Relaxed structures from a DFT study of Mg on In's site at the coherent twin boundary on (111) in InAs (F-43m)

They can include metastable forms and reference structures, such as a clean host or a free molecule. Learned potentials proposed many of the starting structures, and made any amorphous part.

A guest at one site (As120In119Mg, charge -1), relaxed in r2SCAN:
240
Lattice="12.9594 -7.4821 0 0 14.9643 0 0 0 35.287" pbc="T T T"
In 6.478 -3.74 0.003
In 10.798 -3.739 -0.002
In 0.003 0.001 0.015
In 4.318 0.001 0.015
In 8.638 0.002 0.002
In 2.16 3.739 0.014
In 6.483 3.742 -0.002
In 10.803 3.742 0.003
In 0.001 7.479 0.003
In 4.321 7.479 0.003
In 8.643 7.484 0.003
In 2.161 11.22 -0.001
As 6.476 -3.737 2.643
As 10.798 -3.74 2.635
As 8.634 0.002 2.643
As 6.482 3.742 2.635
As 10.804 3.745 2.643
As 0.002 7.477 2.643
As 4.319 7.476 2.643
As 8.646 7.484 2.643
As 2.161 11.221 2.635
As 0.011 0.006 2.65
As 4.31 0.006 2.651
As 2.16 3.729 2.65
In 8.639 -4.982 3.523
In 6.469 -1.24 3.532
In 10.795 -1.248 3.523
In 8.642 2.499 3.523
In 2.161 6.222 3.532
In 6.486 6.235 3.523
In 10.813 6.242 3.532
In 0.004 9.973 3.523
In 4.317 9.972 3.523
In 12.948 -4.981 3.563
In 4.333 2.502 3.562
In 2.161 13.703 3.563
As 8.635 -4.985 6.164
As 2.16 -1.2 6.178
As 6.467 -1.239 6.173
As 10.795 -1.243 6.164
As 0.04 2.472 6.179
As 4.281 2.472 6.178
As 8.646 2.497 6.164
As 2.161 6.22 6.173
As 6.485 6.239 6.164
As 10.814 6.243 6.173
As 0 9.971 6.164
As 4.322 9.971 6.164
In 10.825 -6.203 7.023
In 8.63 -2.487 7.037
In 12.945 -2.531 7.023
In 10.801 1.248 7.044
In 6.455 1.279 7.023
In 4.336 4.951 7.023
In 8.651 4.995 7.037
In 2.161 8.717 7.037
In 6.481 8.73 7.044
In 0.041 12.477 7.024
In 4.281 12.477 7.023
Mg 2.161 1.248 7.057
As 10.811 -6.226 9.691
As 8.638 -2.493 9.696
As 12.958 -2.507 9.691
As 2.16 1.247 9.665
As 10.8 1.247 9.702
As 6.469 1.256 9.69
As 4.322 4.975 9.691
As 8.642 4.989 9.696
As 2.16 8.727 9.696
As 6.48 8.729 9.702
As 0.013 12.476 9.691
As 4.307 12.476 9.69
In 8.649 -4.991 10.567
In 10.806 -1.254 10.567
In 2.16 -1.207 10.579
In 6.471 -1.242 10.556
In 0.034 2.474 10.579
In 4.286 2.474 10.579
In 8.63 2.491 10.567
In 2.16 6.225 10.556
In 6.472 6.229 10.567
In 10.808 6.24 10.556
In 0.002 9.986 10.567
In 4.317 9.986 10.567
As 8.639 -4.986 13.219
As 12.955 -4.985 13.231
As 6.476 -1.244 13.212
As 10.798 -1.247 13.219
As 4.325 2.497 13.231
As 8.641 2.496 13.219
As 2.16 6.231 13.212
As 6.482 6.235 13.219
As 10.804 6.238 13.212
As 0.002 9.975 13.219
As 4.319 9.975 13.219
As 2.16 13.712 13.231
In 6.477 -3.738 14.093
In 10.797 -3.74 14.102
In 0.003 0.002 14.101
In 4.317 0.001 14.101
In 8.636 0 14.093
In 2.16 3.738 14.101
In 6.482 3.742 14.102
In 10.802 3.744 14.093
In 0.002 7.479 14.093
In 4.318 7.479 14.093
In 8.644 7.483 14.093
In 2.16 11.221 14.102
As 6.479 -3.74 16.745
As 8.639 0.001 16.745
As 10.801 3.742 16.745
As 0 7.481 16.745
As 4.32 7.481 16.745
As 8.641 7.483 16.745
As 10.797 -3.739 16.753
As -0.001 0 16.753
As 4.321 0 16.752
As 2.16 3.742 16.752
As 6.483 3.743 16.753
As 2.16 11.22 16.753
In 10.799 -6.235 17.63
In 4.319 -2.495 17.629
In 8.636 -2.493 17.629
In 2.16 1.247 17.63
In 6.48 1.247 17.629
In 10.799 1.247 17.624
In -0.001 4.988 17.629
In 4.32 4.988 17.629
In 8.642 4.99 17.629
In 2.16 8.725 17.629
In 6.479 8.729 17.624
In 0 12.469 17.629
As 10.799 -6.235 20.279
As 4.32 -2.495 20.279
As 8.638 -2.493 20.278
As 2.16 1.247 20.279
As 6.48 1.247 20.279
As 10.799 1.247 20.274
As -0.001 4.988 20.279
As 4.32 4.988 20.279
As 8.641 4.989 20.278
As 2.16 8.727 20.278
As 6.48 8.729 20.274
As 0 12.469 20.279
In 8.638 -4.988 21.158
In 2.159 -1.248 21.159
In 6.478 -1.247 21.16
In 10.798 -1.247 21.158
In -0.001 2.494 21.159
In 4.32 2.494 21.159
In 8.64 2.494 21.158
In 2.159 6.234 21.161
In 6.48 6.235 21.158
In 10.8 6.235 21.161
In -0.001 9.975 21.158
In 4.319 9.975 21.158
As 8.639 -4.988 23.805
As 2.16 -1.248 23.805
As 6.479 -1.247 23.806
As 10.799 -1.247 23.804
As -0.001 2.494 23.805
As 4.32 2.494 23.805
As 8.64 2.494 23.804
As 2.16 6.234 23.806
As 6.48 6.235 23.805
As 10.8 6.235 23.807
As 0 9.975 23.804
As 4.32 9.975 23.804
In 6.479 -3.742 24.694
In 10.798 -3.741 24.694
In 0 0 24.694
In 4.319 0 24.694
In 8.639 0 24.694
In 2.159 3.74 24.694
In 6.48 3.741 24.694
In 10.799 3.74 24.694
In -0.001 7.481 24.694
In 4.32 7.481 24.694
In 8.639 7.482 24.694
In 2.159 11.222 24.694
As 6.48 -3.742 27.348
As 10.8 -3.741 27.348
As 0.001 0 27.348
As 4.319 0 27.348
As 8.64 0 27.348
As 2.16 3.74 27.348
As 6.48 3.741 27.348
As 10.8 3.741 27.348
As 0 7.482 27.348
As 4.32 7.482 27.348
As 8.64 7.482 27.348
As 2.16 11.223 27.348
In 8.64 -4.988 28.233
In 2.16 -1.247 28.233
In 6.48 -1.247 28.231
In 10.8 -1.247 28.233
In 0 2.494 28.233
In 4.32 2.494 28.233
In 8.64 2.494 28.233
In 2.16 6.235 28.231
In 6.48 6.235 28.233
In 10.8 6.235 28.231
In 0 9.976 28.233
In 4.32 9.976 28.233
As 8.64 -4.989 30.875
As 2.16 -1.247 30.875
As 6.479 -1.247 30.873
As 10.8 -1.248 30.875
As 0.001 2.493 30.875
As 4.319 2.493 30.875
As 8.639 2.493 30.875
As 2.16 6.234 30.873
As 6.479 6.234 30.875
As 10.801 6.235 30.873
As 0 9.976 30.875
As 4.32 9.976 30.875
In 10.801 -6.236 31.762
In 4.32 -2.493 31.762
In 8.639 -2.493 31.759
In 2.16 1.247 31.765
In 6.479 1.247 31.762
In 10.8 1.247 31.762
In 0.001 4.987 31.762
In 4.32 4.987 31.762
In 8.641 4.989 31.76
In 2.16 8.727 31.76
In 6.48 8.729 31.762
In 0.001 12.471 31.762
As 10.803 -6.236 34.403
As 4.319 -2.491 34.402
As 8.637 -2.493 34.4
As 2.16 1.247 34.405
As 6.477 1.246 34.402
As 10.8 1.247 34.403
As 0.002 4.986 34.402
As 4.318 4.985 34.402
As 8.643 4.99 34.4
As 2.16 8.726 34.4
As 6.48 8.729 34.403
As 0.002 12.473 34.403

A guest at one site (As120In119Mg, charge -1), relaxed in r2SCAN:
240
Lattice="12.9594 -7.4821 0 0 14.9643 0 0 0 35.287" pbc="T T T"
In 6.48 -3.741 0
In 10.8 -3.74 -0.001
In 0 0.001 0.002
In 4.32 0.002 0.004
In 8.64 0.001 0.001
In 2.161 3.741 0.004
In 6.479 3.741 0.004
In 10.8 3.742 -0.001
In 0 7.483 -0.001
In 4.32 7.483 0.002
In 8.641 7.483 0
In 2.16 11.223 0
As 6.479 -3.741 2.64
As 10.8 -3.74 2.64
As 0.001 0.001 2.643
As 4.32 0.005 2.645
As 8.638 0.001 2.642
As 2.164 3.739 2.644
As 6.475 3.739 2.644
As 10.799 3.742 2.64
As 0 7.482 2.64
As 4.32 7.482 2.642
As 8.64 7.482 2.64
As 2.16 11.224 2.641
In 8.64 -4.987 3.526
In 2.162 -1.246 3.53
In 6.478 -1.246 3.53
In 10.799 -1.246 3.528
In 0.001 2.497 3.53
In 8.639 2.497 3.529
In 2.159 6.234 3.53
In 6.481 6.234 3.53
In 10.8 6.236 3.529
In 0 9.977 3.526
In 4.32 9.976 3.529
In 4.32 2.495 3.556
As 8.639 -4.987 6.165
As 2.161 -1.244 6.166
As 6.478 -1.244 6.166
As 10.8 -1.247 6.167
As 0.003 2.494 6.166
As 4.32 2.494 6.187
As 8.637 2.494 6.165
As 2.162 6.233 6.166
As 6.478 6.233 6.166
As 10.799 6.236 6.168
As 0 9.977 6.165
As 4.32 9.977 6.168
In 10.802 -6.232 7.055
In 4.32 -2.492 7.064
In 8.637 -2.492 7.055
In 2.152 1.243 7.093
In 6.488 1.243 7.092
In 10.798 1.25 7.055
In 0.002 4.988 7.063
In 4.32 4.998 7.092
In 8.639 4.988 7.063
In 2.16 8.727 7.055
In 6.481 8.726 7.055
In 0.003 12.472 7.055
As 4.319 -2.478 9.713
As 8.644 -2.498 9.706
As 10.806 1.245 9.706
As 2.194 1.267 9.718
As 6.446 1.267 9.717
As 4.32 4.948 9.717
As 0.014 4.98 9.712
As 8.626 4.98 9.712
As 12.954 4.984 9.706
As 2.158 8.735 9.706
As 6.48 8.735 9.706
As 10.793 8.727 9.706
In 8.639 -4.988 10.58
In 10.811 -1.254 10.572
In 2.144 -1.211 10.56
In 6.494 -1.211 10.56
In 0.023 2.463 10.56
Mg 4.32 2.493 10.572
In 8.616 2.463 10.559
In 2.199 6.229 10.56
In 6.44 6.23 10.56
In 10.787 6.229 10.572
In 0 9.976 10.58
In 4.319 9.989 10.573
As 8.639 -4.988 13.228
As 2.17 -1.24 13.217
As 6.47 -1.24 13.217
As 10.798 -1.246 13.221
As 0.011 2.499 13.217
As 4.32 2.493 13.176
As 8.629 2.498 13.216
As 2.161 6.222 13.216
As 6.479 6.222 13.216
As 10.801 6.236 13.222
As 0 9.976 13.228
As 4.32 9.974 13.222
In 6.477 -3.731 14.091
In 10.809 -3.745 14.091
In 0.007 0.004 14.089
In 4.32 0.043 14.099
In 8.632 0.004 14.089
In 2.197 3.718 14.098
In 6.443 3.718 14.098
In 10.789 3.737 14.091
In 0.008 7.475 14.09
In 4.32 7.472 14.089
In 8.631 7.475 14.091
In 2.162 11.233 14.092
As 10.799 -3.74 16.745
As 0.003 0.001 16.744
As 8.638 0.001 16.743
As 10.8 3.742 16.745
As -0.001 7.481 16.744
As 4.32 7.478 16.744
As 8.641 7.481 16.745
As 2.161 11.221 16.745
As 6.479 11.222 16.745
As 4.32 -0.006 16.753
As 2.156 3.743 16.752
As 6.485 3.743 16.752
In 10.801 -6.235 17.621
In 8.638 -2.493 17.621
In 12.958 -2.494 17.627
In 2.163 1.248 17.626
In 6.477 1.248 17.625
In 10.798 1.247 17.62
In 4.32 4.983 17.625
In 8.641 4.988 17.627
In 2.16 8.726 17.621
In 6.479 8.726 17.621
In 0.001 12.471 17.621
In 4.32 12.468 17.628
As 10.8 -6.235 20.273
As 8.639 -2.494 20.273
As 12.957 -2.493 20.278
As 2.16 1.246 20.278
As 6.481 1.246 20.277
As 10.799 1.247 20.273
As 4.32 4.988 20.277
As 8.642 4.989 20.278
As 2.16 8.728 20.273
As 6.48 8.728 20.273
As 0.001 12.47 20.274
As 4.32 12.467 20.279
In 8.639 -4.989 21.153
In 2.16 -1.248 21.155
In 6.479 -1.248 21.155
In 10.797 -1.247 21.155
In 0 2.494 21.155
In 4.32 2.493 21.156
In 8.64 2.494 21.155
In 2.159 6.234 21.155
In 6.48 6.234 21.155
In 10.801 6.236 21.155
In 0 9.975 21.153
In 4.319 9.973 21.155
As 8.639 -4.989 23.801
As 2.16 -1.248 23.804
As 6.48 -1.248 23.804
As 10.798 -1.247 23.803
As 0 2.494 23.803
As 4.32 2.493 23.804
As 8.64 2.494 23.803
As 2.16 6.235 23.803
As 6.48 6.235 23.803
As 10.801 6.235 23.803
As 0 9.976 23.801
As 4.32 9.974 23.804
In 10.799 -3.741 24.689
In 0 0 24.691
In 4.32 -0.001 24.69
In 8.639 0 24.691
In 2.159 3.74 24.69
In 6.48 3.74 24.69
In 10.8 3.741 24.689
In -0.001 7.482 24.689
In 4.319 7.48 24.691
In 8.64 7.482 24.689
In 2.159 11.222 24.69
In 6.479 11.222 24.69
As 6.48 -3.741 27.346
As 10.8 -3.741 27.345
As 0 0 27.347
As 4.32 0 27.346
As 8.64 0 27.347
As 2.16 3.741 27.346
As 6.48 3.741 27.346
As 10.8 3.741 27.346
As 0 7.482 27.345
As 4.32 7.482 27.347
As 8.64 7.482 27.346
As 2.16 11.223 27.346
In 8.64 -4.988 28.229
In 2.161 -1.247 28.229
In 6.48 -1.247 28.229
In 10.8 -1.247 28.228
In 0.001 2.494 28.229
In 4.32 2.494 28.229
In 8.64 2.494 28.229
In 2.16 6.235 28.228
In 6.48 6.235 28.229
In 10.8 6.235 28.229
In 0.001 9.976 28.229
In 4.32 9.977 28.229
As 8.64 -4.988 30.873
As 2.16 -1.247 30.873
As 6.479 -1.247 30.873
As 10.8 -1.247 30.872
As 0 2.494 30.873
As 4.32 2.494 30.873
As 8.639 2.494 30.873
As 2.16 6.235 30.873
As 6.48 6.235 30.873
As 10.799 6.235 30.873
As 0 9.976 30.873
As 4.32 9.977 30.873
In 10.8 -6.235 31.757
In 4.32 -2.493 31.759
In 8.64 -2.494 31.757
In 2.16 1.247 31.759
In 6.48 1.247 31.758
In 10.799 1.247 31.757
In 0.001 4.988 31.758
In 4.32 4.989 31.758
In 8.639 4.988 31.758
In 2.16 8.729 31.757
In 6.48 8.729 31.757
In 0 12.471 31.758
As 10.8 -6.235 34.4
As 4.32 -2.492 34.402
As 8.639 -2.493 34.4
As 2.16 1.248 34.402
As 6.479 1.248 34.401
As 10.799 1.248 34.4
As 0.001 4.988 34.401
As 4.32 4.989 34.401
As 8.638 4.988 34.401
As 2.16 8.729 34.4
As 6.48 8.729 34.4
As 0 12.471 34.4

A guest at one site (As120In119Mg, charge -1), relaxed in r2SCAN:
240
Lattice="12.9594 -7.4821 0 0 14.9643 0 0 0 35.287" pbc="T T T"
In 10.799 -3.736 -0.003
In 0.012 0.007 0.005
In 4.32 -0.014 0.037
In 8.629 0.007 0.004
In 12.955 -0.001 -0.003
In 2.148 3.748 0.036
In 6.493 3.748 0.036
In 10.802 3.746 -0.003
In 4.321 7.469 0.004
In 8.646 7.481 -0.003
In 2.164 11.219 -0.002
In 6.477 11.219 -0.003
As 10.796 -3.739 2.639
As 0.013 0.008 2.646
As 8.627 0.008 2.646
As 12.956 0.003 2.64
As 10.804 3.743 2.64
As 4.32 7.467 2.646
As 8.644 7.485 2.64
As 2.16 11.219 2.64
As 6.481 11.219 2.64
As 4.32 0.045 2.654
As 2.199 3.719 2.653
As 6.441 3.719 2.653
In 8.64 -4.988 3.511
In 2.199 -1.24 3.493
In 6.442 -1.24 3.493
In 10.789 -1.24 3.507
In 0.026 2.525 3.493
Mg 4.32 2.495 3.52
In 8.615 2.525 3.493
In 2.147 6.199 3.493
In 6.494 6.198 3.493
In 10.812 6.242 3.507
In 0.001 9.977 3.512
In 4.321 9.964 3.507
As 4.32 2.495 6.119
As 8.64 -4.987 6.159
As 2.162 -1.234 6.151
As 6.479 -1.234 6.15
As 10.801 -1.247 6.156
As 0.011 2.49 6.15
As 8.629 2.49 6.151
As 2.17 6.229 6.151
As 6.471 6.229 6.151
As 10.799 6.235 6.157
As 0.001 9.977 6.16
As 4.32 9.978 6.157
In 10.81 -6.23 7.03
In 4.321 -2.484 7.028
In 8.632 -2.487 7.03
In 2.196 1.269 7.041
In 6.445 1.269 7.041
In 10.791 1.252 7.03
In 4.321 4.948 7.041
In 0.008 4.985 7.028
In 8.633 4.984 7.029
In 2.162 8.719 7.03
In 6.479 8.72 7.03
In 0.009 12.477 7.03
As 10.8 -6.234 9.693
As 4.32 -2.493 9.693
As 8.639 -2.493 9.693
As 2.157 1.246 9.703
As 6.483 1.246 9.703
As 10.799 1.248 9.693
As 0 4.988 9.692
As 4.32 4.992 9.703
As 8.639 4.989 9.693
As 2.16 8.729 9.693
As 6.48 8.729 9.693
As 0.001 12.471 9.693
In 8.639 -4.988 10.568
In 2.16 -1.247 10.574
In 6.479 -1.247 10.574
In 10.8 -1.247 10.568
In -0.001 2.495 10.574
In 4.319 2.494 10.571
In 8.639 2.495 10.574
In 2.159 6.235 10.574
In 6.48 6.235 10.574
In 10.799 6.235 10.569
In -0.001 9.976 10.568
In 4.319 9.977 10.569
As 8.64 -4.988 13.219
As 2.161 -1.248 13.224
As 6.479 -1.248 13.224
As 10.799 -1.246 13.22
As -0.001 2.496 13.224
As 4.32 2.494 13.223
As 8.641 2.496 13.224
As 2.158 6.236 13.224
As 6.481 6.236 13.224
As 10.8 6.236 13.22
As 0 9.977 13.22
As 4.32 9.976 13.22
In 10.798 -3.74 14.101
In 0 0.001 14.1
In 4.32 0.001 14.102
In 8.639 0.001 14.1
In 12.957 0.001 14.101
In 2.16 3.741 14.102
In 6.479 3.741 14.103
In 10.8 3.742 14.101
In 4.319 7.482 14.1
In 8.641 7.483 14.101
In 2.16 11.222 14.101
In 6.479 11.222 14.101
As 6.48 -3.742 16.751
As 10.799 -3.741 16.75
As 0 0 16.75
As 4.32 0 16.752
As 8.639 0 16.75
As 2.16 3.741 16.752
As 6.48 3.741 16.752
As 10.8 3.742 16.751
As -0.001 7.483 16.751
As 4.319 7.482 16.75
As 8.64 7.483 16.751
As 2.16 11.223 16.751
In 10.8 -6.235 17.632
In 4.319 -2.495 17.632
In 8.639 -2.494 17.632
In 2.159 1.247 17.633
In 6.479 1.247 17.633
In 10.798 1.247 17.632
In -0.001 4.988 17.632
In 4.319 4.988 17.633
In 8.64 4.988 17.632
In 2.159 8.728 17.633
In 6.479 8.728 17.632
In 0 12.471 17.633
As 10.8 -6.235 20.28
As 4.32 -2.495 20.279
As 8.639 -2.494 20.279
As 2.16 1.247 20.28
As 6.48 1.247 20.28
As 10.799 1.247 20.28
As -0.001 4.988 20.279
As 4.32 4.988 20.28
As 8.64 4.988 20.279
As 2.16 8.729 20.28
As 6.479 8.729 20.28
As 0 12.47 20.28
In 8.639 -4.988 21.162
In 2.16 -1.248 21.163
In 6.479 -1.248 21.163
In 10.799 -1.247 21.163
In -0.001 2.494 21.163
In 4.319 2.494 21.163
In 8.639 2.494 21.163
In 2.159 6.234 21.163
In 6.479 6.235 21.163
In 10.799 6.235 21.163
In -0.001 9.976 21.163
In 4.319 9.976 21.163
As 8.639 -4.989 23.806
As 2.16 -1.248 23.807
As 6.479 -1.248 23.807
As 10.799 -1.247 23.807
As 0 2.494 23.806
As 4.32 2.494 23.807
As 8.639 2.494 23.807
As 2.159 6.234 23.807
As 6.48 6.234 23.807
As 10.799 6.235 23.807
As 0 9.976 23.807
As 4.32 9.976 23.807
In 6.479 -3.742 24.698
In 10.799 -3.742 24.698
In 0 0 24.696
In 4.319 0 24.698
In 8.639 0 24.696
In 2.16 3.74 24.698
In 6.479 3.74 24.698
In 10.799 3.74 24.698
In -0.001 7.482 24.698
In 4.319 7.481 24.696
In 8.639 7.482 24.698
In 2.159 11.222 24.698
As 6.48 -3.741 27.35
As 10.8 -3.742 27.349
As 0.002 0 27.347
As 4.32 0 27.35
As 8.639 0 27.347
As 2.161 3.74 27.349
As 6.48 3.74 27.35
As 10.8 3.74 27.35
As 0.001 7.481 27.35
As 4.321 7.48 27.347
As 8.64 7.481 27.35
As 2.16 11.223 27.35
In 8.641 -4.988 28.236
In 2.161 -1.247 28.237
In 6.48 -1.247 28.237
In 10.799 -1.246 28.234
In 0.002 2.493 28.236
In 4.321 2.494 28.24
In 8.64 2.493 28.237
In 2.162 6.234 28.236
In 6.48 6.234 28.237
In 10.802 6.236 28.234
In 0.001 9.976 28.236
In 4.321 9.974 28.234
As 8.64 -4.989 30.876
As 2.161 -1.245 30.876
As 6.479 -1.245 30.876
As 10.797 -1.246 30.873
As 0.003 2.493 30.876
As 4.32 2.493 30.879
As 8.637 2.493 30.876
As 2.162 6.232 30.876
As 6.478 6.232 30.876
As 10.803 6.236 30.873
As 0 9.975 30.877
As 4.32 9.972 30.873
In 10.803 -6.234 31.763
In 8.638 -2.493 31.763
In 12.958 -2.493 31.758
In 2.163 1.248 31.775
In 6.478 1.248 31.775
In 10.798 1.248 31.763
In 4.321 4.985 31.775
In 8.643 4.989 31.759
In 2.16 8.726 31.763
In 6.481 8.726 31.763
In 0.003 12.471 31.764
In 4.321 12.466 31.759
As 10.805 -6.234 34.403
As 8.636 -2.491 34.403
As 12.958 -2.493 34.394
As 10.795 1.248 34.403
As 2.171 1.253 34.411
As 6.469 1.253 34.411
As 4.32 4.976 34.411
As 8.642 4.989 34.395
As 2.162 8.724 34.403
As 6.48 8.724 34.403
As 0.004 12.473 34.404
As 4.32 12.468 34.395

A guest at one site (As120In119Mg, charge -1), relaxed in r2SCAN:
240
Lattice="12.9594 -7.4821 0 0 14.9643 0 0 0 35.287" pbc="T T T"
In 6.48 -3.741 -0.002
In 10.8 -3.741 -0.002
In 0 0 -0.002
In 4.319 0 -0.001
In 2.16 3.741 -0.002
In 6.48 3.741 -0.002
In 10.799 3.742 -0.002
In 0 7.483 -0.002
In 8.64 7.482 -0.002
In 2.16 11.224 -0.002
As 6.48 -3.741 2.641
As 10.8 -3.741 2.641
As -0.001 0 2.641
As 4.318 0 2.641
As 8.639 0 2.637
As 2.159 3.741 2.641
As 6.479 3.741 2.641
As 10.799 3.742 2.641
As -0.001 7.483 2.641
As 4.319 7.483 2.638
As 8.64 7.482 2.641
As 2.159 11.225 2.641
In 8.64 -4.988 3.528
In 2.159 -1.246 3.531
In 6.48 -1.246 3.526
In 10.798 -1.246 3.525
In 0 2.494 3.53
In 4.319 2.494 3.528
In 8.639 2.494 3.526
In 2.16 6.236 3.526
In 6.479 6.236 3.526
In 10.8 6.236 3.531
In 0 9.978 3.528
In 4.32 9.976 3.526
As 8.642 -4.989 6.168
As 2.158 -1.245 6.17
As 6.481 -1.246 6.165
As 10.798 -1.245 6.165
As -0.001 2.493 6.169
As 4.316 2.493 6.168
As 8.638 2.493 6.165
As 2.16 6.237 6.165
As 6.477 6.236 6.165
As 10.8 6.236 6.17
As -0.001 9.98 6.168
As 4.32 9.975 6.165
In 10.8 -6.235 7.072
In 4.321 -2.494 7.055
In 8.64 -2.494 7.06
In 2.158 1.248 7.072
In 6.478 1.248 7.061
In 10.8 1.249 7.061
In 0 4.99 7.055
In 4.319 4.988 7.061
In 8.638 4.988 7.055
In 2.159 8.732 7.061
In 6.481 8.73 7.06
In 0 12.472 7.072
As 10.81 -6.241 9.716
As 4.322 -2.496 9.7
As 8.643 -2.497 9.709
As 2.149 1.24 9.716
As 6.474 1.245 9.709
As 10.8 1.253 9.709
As -0.001 4.991 9.7
As 4.314 4.985 9.709
As 8.636 4.987 9.7
As 2.158 8.735 9.709
As 6.484 8.727 9.709
As -0.001 12.483 9.716
In 8.65 -4.995 10.596
In 2.172 -1.255 10.628
In 6.481 -1.253 10.59
In 10.802 -1.243 10.589
In -0.001 2.509 10.628
In 4.307 2.487 10.597
In 8.633 2.495 10.59
In 2.155 6.239 10.59
In 6.476 6.229 10.59
In 10.785 6.228 10.628
In -0.001 9.99 10.597
In 4.324 9.977 10.59
As 8.653 -4.996 13.237
As 2.123 -1.225 13.245
As 6.485 -1.25 13.231
As 10.799 -1.241 13.231
As 0 2.45 13.244
As 4.307 2.486 13.238
As 8.635 2.491 13.232
As 2.16 6.24 13.232
As 6.474 6.232 13.231
As 10.838 6.258 13.244
As 0 9.992 13.238
As 4.324 9.973 13.231
In 6.491 -3.749 14.099
In 10.838 -3.747 14.084
Mg 0 0 14.107
In 4.295 -0.031 14.085
In 8.639 0 14.105
In 2.121 3.734 14.084
In 6.468 3.734 14.099
In 10.785 3.778 14.085
In -0.001 7.496 14.099
In 4.319 7.482 14.105
In 8.664 7.451 14.085
In 2.173 11.259 14.085
As 10.801 -3.753 16.742
As 6.479 -3.741 16.749
As 0.001 -0.001 16.708
As 4.309 0.004 16.743
As 2.159 3.729 16.742
As 6.481 3.741 16.75
As 10.809 3.748 16.743
As 0 7.48 16.749
As 8.65 7.486 16.743
As 2.151 11.229 16.743
As 8.64 0 16.753
As 4.32 7.481 16.754
In 10.836 -6.257 17.626
In 4.312 -2.491 17.616
In 8.648 -2.501 17.618
In 2.124 1.225 17.627
In 6.47 1.242 17.618
In 10.801 1.257 17.618
In -0.001 4.978 17.615
In 4.311 4.98 17.619
In 8.647 4.992 17.616
In 2.158 8.738 17.618
In 6.489 8.724 17.618
In 0 12.511 17.627
As 10.795 -6.233 20.279
As 4.318 -2.494 20.271
As 8.639 -2.495 20.272
As 2.165 1.249 20.28
As 6.481 1.247 20.272
As 10.8 1.245 20.272
As 0 4.985 20.27
As 4.321 4.987 20.272
As 8.642 4.989 20.271
As 2.159 8.727 20.272
As 6.479 8.729 20.272
As 0.001 12.464 20.28
In 6.478 -1.248 21.148
In 10.8 -1.25 21.147
In 8.641 2.495 21.148
In 2.159 6.232 21.148
In 6.482 6.234 21.148
In 4.318 9.976 21.148
In 8.638 -4.988 21.154
In 2.157 -1.247 21.152
In 0 2.49 21.151
In 4.321 2.494 21.154
In 10.803 6.236 21.151
In 0 9.973 21.154
As 8.638 -4.988 23.804
As 2.161 -1.248 23.803
As 6.48 -1.248 23.799
As 10.8 -1.248 23.799
As 0 2.494 23.802
As 4.322 2.495 23.804
As 8.64 2.494 23.799
As 2.16 6.234 23.799
As 6.48 6.235 23.799
As 10.799 6.234 23.802
As 0 9.973 23.804
As 4.32 9.975 23.799
In 6.478 -3.741 24.687
In 10.799 -3.742 24.686
In 0 -0.001 24.686
In 4.32 -0.001 24.686
In 8.64 -0.001 24.684
In 2.16 3.74 24.686
In 6.482 3.741 24.687
In 10.8 3.74 24.686
In 0 7.479 24.687
In 4.32 7.481 24.684
In 8.639 7.481 24.686
In 2.16 11.222 24.686
As 6.479 -3.741 27.345
As 10.8 -3.741 27.344
As 0 0 27.345
As 4.32 0 27.345
As 8.64 -0.001 27.343
As 2.16 3.741 27.344
As 6.481 3.741 27.345
As 10.8 3.74 27.344
As 0 7.481 27.345
As 4.32 7.482 27.343
As 8.64 7.482 27.344
As 2.16 11.223 27.345
In 8.64 -4.988 28.224
In 2.16 -1.247 28.225
In 6.48 -1.247 28.226
In 10.8 -1.248 28.225
In 0.001 2.494 28.225
In 4.321 2.494 28.224
In 8.641 2.493 28.225
In 2.161 6.235 28.225
In 6.48 6.236 28.226
In 10.8 6.235 28.225
In 0.001 9.976 28.224
In 4.32 9.976 28.225
As 8.64 -4.988 30.87
As 2.16 -1.247 30.871
As 6.48 -1.247 30.872
As 10.799 -1.247 30.871
As 0 2.494 30.871
As 4.32 2.494 30.87
As 8.639 2.493 30.871
As 2.16 6.235 30.871
As 6.479 6.235 30.872
As 10.799 6.235 30.871
As 0 9.976 30.87
As 4.32 9.976 30.872
In 10.8 -6.235 31.754
In 4.32 -2.494 31.754
In 8.64 -2.495 31.754
In 2.16 1.247 31.754
In 6.479 1.247 31.754
In 10.8 1.247 31.754
In 0 4.988 31.754
In 4.32 4.988 31.754
In 8.64 4.988 31.754
In 2.16 8.729 31.754
In 6.48 8.729 31.754
In 0 12.47 31.754
As 10.799 -6.235 34.399
As 4.32 -2.494 34.399
As 8.64 -2.495 34.399
As 2.16 1.247 34.399
As 6.479 1.247 34.399
As 10.8 1.248 34.399
As 0 4.988 34.399
As 4.319 4.988 34.399
As 8.639 4.988 34.399
As 2.159 8.73 34.399
As 6.48 8.729 34.399
As 0 12.47 34.399
In 8.64 0 35.282
In 4.32 7.483 35.282
